Relaxed structures: Fm-3m Cs2ZrCl6(111) on R-3m KTbS2(0001)

2 cells of Cs2ZrCl6(111) on 6 of KTbS2(0001), with [10-1] along [1-100]; the film is strained by −4.1% and −4.1% in the plane and +2.6% along its normal. The learned potential PET-MAD placed the film on the substrate, for up to three pairs of terminations. DFT then relaxed up to 6 Å on each side of the interface, with the rest of the substrate held and the rest of the film rigid, and the same atoms of each slab alone.

The interface (48 Cl, 16 Cs, 18 K, 36 S, 18 Tb and 8 Zr atoms), relaxed in r2SCAN+rVV10:
144
Lattice="-6.0574 -3.4972 0 6.0574 -10.4917 0 0 0 60.48" pbc="T T F"
K 1.992 -10.509 7.662
K -0.027 -7.011 7.662
K -2.046 -3.514 7.662
S 0.006 -11.652 9.534
S -2.013 -8.155 9.534
S 2.008 -8.165 9.496
S -4.032 -4.658 9.534
S -0.011 -4.668 9.496
S -2.03 -1.171 9.496
Tb -0.022 -9.338 11.017
Tb 4.054 -9.319 10.967
Tb -2.041 -5.841 11.017
Tb 2.035 -5.822 10.967
Tb -4.061 -2.344 11.017
Tb 0.015 -2.325 10.967
S 2.035 -10.481 12.477
S 6.04 -10.5 12.479
S 0.015 -6.984 12.477
S 4.021 -7.003 12.479
S -2.004 -3.486 12.477
S 2.002 -3.506 12.479
K 0 -11.657 14.607
K -2.019 -8.16 14.607
K 2.019 -8.16 14.607
K -4.038 -4.663 14.607
K 0 -4.663 14.607
K -2.019 -1.166 14.607
S 0 -9.326 16.756
S 4.038 -9.326 16.756
S -2.019 -5.829 16.756
S 2.019 -5.829 16.756
S -4.038 -2.332 16.756
S 0 -2.332 16.756
Tb 2.019 -10.492 18.245
Tb 0 -6.995 18.245
Tb 4.038 -6.994 18.245
Tb -2.019 -3.497 18.245
Tb 2.019 -3.497 18.245
Tb 0 0 18.245
S 0 -11.657 19.734
S -2.019 -8.16 19.734
S 2.019 -8.16 19.734
S -4.038 -4.663 19.734
S 0 -4.663 19.734
S -2.019 -1.166 19.734
K 0 -9.326 21.883
K 4.038 -9.326 21.883
K -2.019 -5.829 21.883
K 2.019 -5.829 21.883
K -4.038 -2.332 21.883
K 0 -2.332 21.883
S -1.998 -10.5 24.047
S 6.025 -10.471 24.024
S 0.008 -7.009 24.026
S -2.022 -3.482 23.997
S 2.029 -3.517 23.99
S 2.003 -10.5 24.068
Tb -4.059 -4.662 25.418
Tb -2.022 -8.157 25.513
Tb 2.038 -8.148 25.52
Tb 0.004 -4.647 25.502
Tb 0.001 -11.681 25.569
Tb -2.025 -1.181 25.563
S -2.028 -5.814 26.939
S -0.019 -2.353 26.945
S 4.035 -9.303 27.041
S 2.038 -5.81 27.011
S -4.033 -2.418 27.045
S 0.001 -9.296 27.074
K 2.075 -10.565 28.917
K -0.04 -6.76 28.942
K -4.111 -5.144 28.948
Cs -2.031 -10.408 29.609
Cs -1.978 -3.04 31.231
Cl -2.124 -6.546 31.316
Cl 3.967 -10.09 31.414
Cl 0.942 -8.441 31.398
Cl 1.015 -4.828 31.377
Cl 0.953 -11.882 31.497
Cl -5.125 -4.812 31.708
Zr 1.986 -10.116 32.907
Zr -4.012 -6.693 32.922
Cl 3.05 -11.889 34.265
Cl -2.978 -8.421 34.272
Cl 3.022 -8.413 34.323
Cl -2.976 -4.965 34.34
Cl 0.047 -10.144 34.396
Cl 0.059 -3.216 34.373
Cs 0 -13.621 34.545
Cs 0.037 -6.676 34.474
Cs 2.055 -10.156 37.415
Cs -4.002 -6.659 37.415
Cl -0.961 -11.923 37.535
Cl -0.953 -8.385 37.535
Cl 2.021 -6.658 37.532
Cl -0.961 -4.929 37.535
Cl -4.036 -3.161 37.532
Cl -0.954 -1.39 37.535
Zr 0.034 -13.649 38.984
Zr 0.034 -6.655 38.984
Cl 1.024 -11.923 40.436
Cl 4.105 -10.151 40.438
Cl 1.029 -8.385 40.431
Cl -1.952 -6.654 40.438
Cl -5.028 -4.888 40.431
Cl 1.024 -4.928 40.436
Cs -1.99 -10.152 40.555
Cs -1.99 -3.157 40.555
Cs 0.036 -13.653 43.528
Cs 0.036 -6.659 43.528
Cl 3.077 -11.923 43.647
Cl 0.002 -10.155 43.645
Cl -2.981 -8.426 43.647
Cl 3.085 -8.384 43.648
Cl -2.973 -4.887 43.648
Cl 0.002 -3.161 43.645
Zr -1.985 -10.152 45.097
Zr -1.985 -3.158 45.097
Cl -0.99 -11.882 46.543
Cl -0.995 -8.426 46.548
Cl -0.99 -4.888 46.543
Cl -0.995 -1.431 46.548
Cl 2.086 -6.654 46.55
Cl -3.971 -3.157 46.55
Cs 2.049 -10.152 46.668
Cs -4.009 -6.654 46.668
Cs -1.984 -10.15 49.603
Cs -1.984 -3.156 49.603
Cl 1.058 -11.876 49.793
Cl 4.041 -10.152 49.786
Cl 1.058 -8.429 49.781
Cl -2.016 -6.654 49.786
Cl -4.999 -4.932 49.781
Cl 1.058 -4.882 49.793
Zr 2.053 -10.147 51.252
Zr -4.005 -6.65 51.252
Cl 3.057 -11.884 52.673
Cl 0.045 -10.144 52.672
Cl -3.001 -8.387 52.673
Cl 3.057 -8.406 52.667
Cl -3.001 -4.909 52.667
Cl 0.045 -3.15 52.672
Cs 0.036 -13.643 52.756
Cs 0.036 -6.648 52.756

The strained slab of Fm-3m Cs2ZrCl6(111) alone (48 Cl, 16 Cs and 8 Zr atoms), relaxed in r2SCAN+rVV10:
72
Lattice="-6.0574 -3.4972 0 6.0574 -10.4917 0 0 0 34.56" pbc="T T F"
Cs -1.964 -10.156 6.583
Cs -1.963 -3.159 6.583
Cl 1.065 -11.898 6.672
Cl 4.085 -10.156 6.666
Cl 1.068 -8.412 6.673
Cl -1.967 -6.656 6.673
Cl -4.987 -4.914 6.675
Cl 1.071 -4.901 6.67
Zr 2.076 -10.156 8.082
Zr -3.98 -6.658 8.084
Cl 3.076 -11.885 9.545
Cl -2.983 -8.388 9.548
Cl 3.078 -8.43 9.546
Cl 0.083 -3.164 9.549
Cl 0.084 -10.157 9.551
Cl -2.981 -4.932 9.55
Cs 0.06 -13.654 9.735
Cs 0.057 -6.659 9.735
Cs 2.079 -10.163 12.653
Cs -3.978 -6.666 12.653
Cl -0.937 -11.93 12.773
Cl -0.929 -8.392 12.773
Cl 2.045 -6.665 12.77
Cl -0.937 -4.936 12.773
Cl -4.012 -3.168 12.77
Cl -0.929 -1.397 12.773
Zr 0.059 -13.656 14.222
Zr 0.059 -6.662 14.222
Cl 1.048 -11.93 15.674
Cl 4.13 -10.158 15.676
Cl 1.054 -8.392 15.669
Cl -1.928 -6.661 15.676
Cl -5.004 -4.895 15.669
Cl 1.048 -4.936 15.674
Cs -1.966 -10.159 15.793
Cs -1.966 -3.164 15.793
Cs 0.06 -13.66 18.766
Cs 0.06 -6.666 18.766
Cl 3.101 -11.93 18.885
Cl 0.026 -10.162 18.883
Cl -2.956 -8.433 18.885
Cl 3.109 -8.392 18.886
Cl -2.949 -4.894 18.886
Cl 0.026 -3.168 18.883
Zr -1.961 -10.159 20.335
Zr -1.961 -3.165 20.335
Cl -0.966 -11.889 21.781
Cl -0.971 -8.433 21.787
Cl 2.11 -6.661 21.788
Cl -0.966 -4.895 21.781
Cl -3.947 -3.164 21.788
Cl -0.971 -1.438 21.787
Cs 2.073 -10.159 21.906
Cs -3.985 -6.661 21.906
Cs -1.96 -10.157 24.841
Cs -1.96 -3.163 24.841
Cl 1.083 -11.883 25.031
Cl 4.065 -10.159 25.024
Cl 1.082 -8.436 25.019
Cl -1.992 -6.661 25.024
Cl -4.975 -4.939 25.019
Cl 1.082 -4.889 25.031
Zr 2.077 -10.154 26.49
Zr -3.98 -6.657 26.49
Cl 3.081 -11.891 27.911
Cl 0.069 -10.151 27.91
Cl -2.977 -8.394 27.911
Cl 3.081 -8.413 27.905
Cl -2.977 -4.916 27.905
Cl 0.069 -3.157 27.91
Cs 0.06 -13.65 27.994
Cs 0.06 -6.655 27.994
